Relaxed crystal structures

La2IrSi (Amm2), relaxed in r2SCAN:
{"group": "Amm2", "cell": {"a": 4.295, "b": 4.477, "c": 10.521}, "sites": [["La", "2a", 0, 0, 0], ["La", "2b", 0.5, 0, 0.2864], ["Ir", "2a", 0, 0, 0.7077], ["Si", "2b", 0.5, 0, 0.5885]]}

MoTc2Si (P42/mmc), relaxed in r2SCAN:
{"group": "P4_2/mmc", "cell": {"a": 4.823, "c": 4.816}, "sites": [["Tc", "4k", 0.251, 0.5, 0.5], ["Mo", "2e", 0, 0, 0.25], ["Si", "2c", 0, 0.5, 0]]}

TiV2Si (Ama2), relaxed in r2SCAN:
{"group": "Ama2", "cell": {"a": 4.842, "b": 6.751, "c": 6.752}, "sites": [["V", "4a", 0, 0, 0], ["V", "4b", 0.25, 0.1254, 0.3699], ["Ti", "4b", 0.25, 0.3726, 0.1227], ["Si", "4b", 0.25, 0.2545, 0.7469]]}

Ti2MoSi (Ama2), relaxed in r2SCAN:
{"group": "Ama2", "cell": {"a": 4.914, "b": 6.966, "c": 7.008}, "sites": [["Ti", "4a", 0, 0, 0], ["Ti", "4b", 0.25, 0.1308, 0.3855], ["Mo", "4b", 0.25, 0.3705, 0.1283], ["Si", "4b", 0.25, 0.246, 0.7531]]}

Ti2ReSi (Ama2), relaxed in PBEsol:
{"group": "Ama2", "cell": {"a": 4.771, "b": 6.914, "c": 6.904}, "sites": [["Ti", "4a", 0, 0, 0], ["Ti", "4b", 0.25, 0.1306, 0.3855], ["Re", "4b", 0.25, 0.3727, 0.1301], ["Si", "4b", 0.25, 0.2526, 0.7539]]}

V2CrSi (Ama2), relaxed in r2SCAN:
{"group": "Ama2", "cell": {"a": 4.594, "b": 6.521, "c": 6.517}, "sites": [["V", "4a", 0, 0, 0], ["V", "4b", 0.25, 0.1254, 0.3762], ["Cr", "4b", 0.25, 0.3745, 0.1265], ["Si", "4b", 0.25, 0.25, 0.7505]]}

MoTc2Si (P4/mmm), relaxed in PBEsol:
{"group": "P4/mmm", "cell": {"a": 3.029, "c": 5.978}, "sites": [["Si", "1a", 0, 0, 0], ["Mo", "1b", 0, 0, 0.5], ["Tc", "2h", 0.5, 0.5, 0.2372]]}

ReTc2Si (P4/mmm), relaxed in r2SCAN:
{"group": "P4/mmm", "cell": {"a": 2.919, "c": 6.369}, "sites": [["Si", "1a", 0, 0, 0], ["Re", "1b", 0, 0, 0.5], ["Tc", "2h", 0.5, 0.5, 0.2306]]}

MoTc2Si (P4/mmm), relaxed in PBEsol:
{"group": "P4/mmm", "cell": {"a": 4.231, "c": 3.068}, "sites": [["Si", "1a", 0, 0, 0], ["Mo", "1c", 0.5, 0.5, 0], ["Tc", "2e", 0, 0.5, 0.5]]}

MoTc2Si (P4/mmm), relaxed in PBEsol:
{"group": "P4/mmm", "cell": {"a": 3.032, "c": 11.995}, "sites": [["Tc", "1a", 0, 0, 0], ["Si", "2h", 0.5, 0.5, 0.1175], ["Tc", "2g", 0, 0, 0.2412], ["Mo", "2h", 0.5, 0.5, 0.3691], ["Tc", "1b", 0, 0, 0.5]]}

VTc2Si (P4/mmm), relaxed in PBEsol:
{"group": "P4/mmm", "cell": {"a": 2.991, "c": 5.834}, "sites": [["Si", "1a", 0, 0, 0], ["V", "1b", 0, 0, 0.5], ["Tc", "2h", 0.5, 0.5, 0.2451]]}

MoTc2Si (Ama2), relaxed in r2SCAN:
{"group": "Ama2", "cell": {"a": 4.834, "b": 6.81, "c": 6.803}, "sites": [["Tc", "4a", 0, 0, 0], ["Tc", "4b", 0.25, 0.1245, 0.3834], ["Mo", "4b", 0.25, 0.3739, 0.1327], ["Si", "4b", 0.25, 0.2576, 0.7539]]}
